Relaxed surfaces of MoS2 (P63/mmc)

Miller indices refer to the conventional cell with roughly a = 3.2 Å, c = 12.3 Å. A slab's termination, or an adsorbate's site, needn't be the most stable one. Unless it was free, the lattice is the bulk crystal's, which may come from another functional.

A (0001) slab (2 Mo and 4 S atoms), relaxed in r2SCAN:
6
Lattice="3.1112 0 0 -1.5556 2.6944 0 0 0 23.6598" pbc="T T F"
S 1.556 0.898 6.984
Mo 0 1.796 8.56
S 1.556 0.898 10.137
S 0 1.796 13.523
Mo 1.556 0.898 15.1
S 0 1.796 16.676

A (0001) slab with CO added as an adsorbate (1 C, 8 Mo, 1 O and 16 S atoms), relaxed in r2SCAN with the first 12 atoms held:
26
Lattice="6.2224 0 0 -3.1112 5.3888 0 0 0 23.6598" pbc="T T F"
S 1.556 0.898 5.734
S 4.667 0.898 5.734
S 0 3.593 5.734
S 3.111 3.593 5.734
Mo 0 1.796 7.31
Mo 3.111 1.796 7.31
Mo -1.556 4.491 7.31
Mo 1.556 4.491 7.31
S 1.556 0.898 8.887
S 4.667 0.898 8.887
S 0 3.593 8.887
S 3.111 3.593 8.887
S -0.012 1.793 12.291
S 3.099 1.793 12.291
S -1.567 4.488 12.291
S 1.544 4.488 12.29
Mo 1.544 0.896 13.869
Mo 4.655 0.895 13.868
Mo -0.011 3.59 13.867
Mo 3.099 3.59 13.868
S -0.012 1.794 15.444
S 3.1 1.794 15.446
S -1.567 4.487 15.444
S 1.544 4.488 15.445
C 0.521 0.313 18.839
O 1.497 0.84 19.034

A (0001) slab (8 Mo and 16 S atoms), relaxed in HSE06+D4 with the first 12 atoms held:
24
Lattice="6.2224 0 0 -3.1112 5.3888 0 0 0 23.6598" pbc="T T F"
S 1.556 0.898 5.734
S 4.667 0.898 5.734
S 0 3.593 5.734
S 3.111 3.593 5.734
Mo 0 1.796 7.31
Mo 3.111 1.796 7.31
Mo -1.556 4.491 7.31
Mo 1.556 4.491 7.31
S 1.556 0.898 8.887
S 4.667 0.898 8.887
S 0 3.593 8.887
S 3.111 3.593 8.887
S 0 1.796 11.889
S 3.111 1.796 11.889
S -1.556 4.491 11.889
S 1.556 4.491 11.889
Mo 1.556 0.898 13.444
Mo 4.667 0.898 13.444
Mo 0 3.593 13.444
Mo 3.111 3.593 13.444
S 0 1.796 15
S 3.111 1.796 15
S -1.556 4.491 15
S 1.556 4.491 15

A (0001) slab with CO added as an adsorbate (1 C, 8 Mo, 1 O and 16 S atoms), relaxed in HSE06+D4 with the first 12 atoms held:
26
Lattice="6.2224 0 0 -3.1112 5.3888 0 0 0 23.6598" pbc="T T F"
S 1.556 0.898 5.734
S 4.667 0.898 5.734
S 0 3.593 5.734
S 3.111 3.593 5.734
Mo 0 1.796 7.31
Mo 3.111 1.796 7.31
Mo -1.556 4.491 7.31
Mo 1.556 4.491 7.31
S 1.556 0.898 8.887
S 4.667 0.898 8.887
S 0 3.593 8.887
S 3.111 3.593 8.887
S -0.002 1.797 11.874
S 3.108 1.797 11.874
S -1.558 4.492 11.874
S 1.554 4.493 11.873
Mo 1.553 0.9 13.429
Mo 4.664 0.899 13.428
Mo -0.001 3.595 13.426
Mo 3.109 3.594 13.428
S -0.004 1.8 14.98
S 3.109 1.798 14.984
S -1.556 4.49 14.98
S 1.553 4.492 14.983
C 0.701 0.391 18.137
O 1.639 0.97 18.35

A (0001) slab with H added as an adsorbate (1 H, 8 Mo and 16 S atoms), relaxed in r2SCAN with the first 12 atoms held:
25
Lattice="6.2224 0 0 -3.1112 5.3888 0 0 0 23.6598" pbc="T T F"
S 1.556 0.898 5.734
S 4.667 0.898 5.734
S 0 3.593 5.734
S 3.111 3.593 5.734
Mo 0 1.796 7.31
Mo 3.111 1.796 7.31
Mo -1.556 4.491 7.31
Mo 1.556 4.491 7.31
S 1.556 0.898 8.887
S 4.667 0.898 8.887
S 0 3.593 8.887
S 3.111 3.593 8.887
S 3.14 1.785 12.219
S -1.533 4.469 12.219
S 1.591 4.469 12.219
S 0.029 1.778 12.265
Mo 1.633 0.852 13.823
Mo 4.648 0.852 13.823
Mo 0.029 3.63 13.823
Mo 3.14 3.574 13.82
S 0.03 1.778 15.296
S 3.14 1.795 15.429
S -1.542 4.464 15.429
S 1.6 4.464 15.429
H 0.031 1.778 16.659

A (0001) slab with H added as an adsorbate (1 H, 8 Mo and 16 S atoms, net moment 1 μB), relaxed in r2SCAN with the first 12 atoms held:
25
Lattice="6.2224 0 0 -3.1112 5.3888 0 0 0 23.6598" pbc="T T F"
S 1.556 0.898 5.734
S 4.667 0.898 5.734
S 0 3.593 5.734
S 3.111 3.593 5.734
Mo 0 1.796 7.31
Mo 3.111 1.796 7.31
Mo -1.556 4.491 7.31
Mo 1.556 4.491 7.31
S 1.556 0.898 8.887
S 4.667 0.898 8.887
S 0 3.593 8.887
S 3.111 3.593 8.887
S 3.203 1.823 12.233
S -1.493 4.466 12.233
S 0.036 1.821 12.292
S 1.587 4.519 12.294
Mo 1.629 0.902 13.728
Mo 3.142 3.621 13.841
Mo 4.706 0.926 13.884
Mo 0.036 3.613 13.885
S 3.085 1.821 15.393
S 1.599 4.512 15.439
S -1.55 4.57 15.393
S -0.275 2.002 15.749
H 0.875 1.338 15.986

A (0001) slab with H added as an adsorbate (1 H, 8 Mo and 16 S atoms), relaxed in r2SCAN with the first 12 atoms held:
25
Lattice="6.2224 0 0 -3.1112 5.3888 0 0 0 23.6598" pbc="T T F"
S 1.556 0.898 5.734
S 4.667 0.898 5.734
S 0 3.593 5.734
S 3.111 3.593 5.734
Mo 0 1.796 7.31
Mo 3.111 1.796 7.31
Mo -1.556 4.491 7.31
Mo 1.556 4.491 7.31
S 1.556 0.898 8.887
S 4.667 0.898 8.887
S 0 3.593 8.887
S 3.111 3.593 8.887
S 3.117 1.8 12.213
S 0.005 1.821 12.259
S -1.532 4.484 12.259
S 1.543 4.484 12.26
H 0.006 0.003 13.856
Mo 1.619 0.935 13.858
Mo 4.615 0.935 13.858
Mo 3.117 3.529 13.858
Mo 0.005 3.596 13.857
S 0.005 1.82 15.454
S 3.117 1.8 15.503
S -1.532 4.484 15.454
S 1.543 4.484 15.454

A (0001) slab with H added as an adsorbate (1 H, 8 Mo and 16 S atoms, net moment 1 μB), relaxed in HSE06+D4 with the first 12 atoms held:
25
Lattice="6.2224 0 0 -3.1112 5.3888 0 0 0 23.6598" pbc="T T F"
S 1.556 0.898 5.734
S 4.667 0.898 5.734
S 0 3.593 5.734
S 3.111 3.593 5.734
Mo 0 1.796 7.31
Mo 3.111 1.796 7.31
Mo -1.556 4.491 7.31
Mo 1.556 4.491 7.31
S 1.556 0.898 8.887
S 4.667 0.898 8.887
S 0 3.593 8.887
S 3.111 3.593 8.887
S -0.043 1.816 11.894
S -1.565 4.451 11.894
S 3.124 1.809 11.95
S 1.574 4.506 11.952
Mo 1.529 0.888 13.367
Mo 4.678 0.912 13.517
Mo 0.022 3.61 13.48
Mo 3.124 3.604 13.517
S 0.071 1.807 15.01
S -1.515 4.555 15.01
S 1.562 4.5 15.052
S 3.44 1.991 15.344
H 2.288 1.325 15.571

A (0001) slab (2 Mo and 4 S atoms), relaxed in RPBE:
6
Lattice="3.1112 0 0 -1.5556 2.6944 0 0 0 23.6852" pbc="T T F"
S 0 1.796 6.036
Mo 1.556 0.898 7.632
S 0 1.796 9.23
S 1.556 0.898 14.455
Mo 0 1.796 16.053
S 1.556 0.898 17.649

A (0001) slab with H added as an adsorbate (1 H, 6 Mo and 12 S atoms, net moment 1 μB), relaxed in RPBE with the first 9 atoms held:
19
Lattice="0 5.3888 0 -4.6668 2.6944 0 0 0 23.6852" pbc="T T F"
S -3.111 1.796 4.786
S 0 1.796 4.786
S -1.556 4.491 4.786
Mo -1.556 0.898 6.382
Mo -3.111 3.593 6.382
Mo 0 3.593 6.382
S -3.111 1.796 7.98
S 0 1.796 7.98
S -1.556 4.491 7.98
S -2.884 3.037 13.206
S -4.405 5.731 13.206
S -1.311 5.762 13.234
Mo -1.311 3.935 14.753
Mo -4.424 3.967 14.84
Mo -2.865 6.662 14.84
S -2.85 3.093 16.406
S -4.439 5.787 16.406
S -1.311 5.872 16.57
H -1.312 1.524 17.526

A (0001) slab with H added as an adsorbate (1 H, 6 Mo and 12 S atoms), relaxed in RPBE with the first 9 atoms held:
19
Lattice="0 5.3888 0 -4.6668 2.6944 0 0 0 23.6852" pbc="T T F"
S -3.111 1.796 4.786
S 0 1.796 4.786
S -1.556 4.491 4.786
Mo -1.556 0.898 6.382
Mo -3.111 3.593 6.382
Mo 0 3.593 6.382
S -3.111 1.796 7.98
S 0 1.796 7.98
S -1.556 4.491 7.98
S -0.032 3.555 13.046
S -3.153 3.565 13.11
S -1.605 6.24 13.085
Mo -0.071 1.858 14.728
Mo -1.566 4.42 14.728
H -0.023 5.394 14.728
Mo -3.146 7.095 14.728
S -3.153 3.566 16.346
S -0.032 3.556 16.41
S -1.605 6.24 16.372

A (0001) slab (6 Mo and 12 S atoms), relaxed in RPBE with the first 9 atoms held:
18
Lattice="0 5.3888 0 -4.6668 2.6944 0 0 0 23.6852" pbc="T T F"
S -3.111 1.796 4.786
S 0 1.796 4.786
S -1.556 4.491 4.786
Mo -1.556 0.898 6.382
Mo -3.111 3.593 6.382
Mo 0 3.593 6.382
S -3.111 1.796 7.98
S 0 1.796 7.98
S -1.556 4.491 7.98
S -2.584 3.079 13.295
S -4.14 5.773 13.294
S -1.028 5.772 13.295
Mo -4.14 3.977 14.893
Mo -1.029 3.976 14.893
Mo -2.584 6.671 14.893
S -2.585 3.078 16.492
S -4.14 5.773 16.491
S -1.03 5.772 16.492
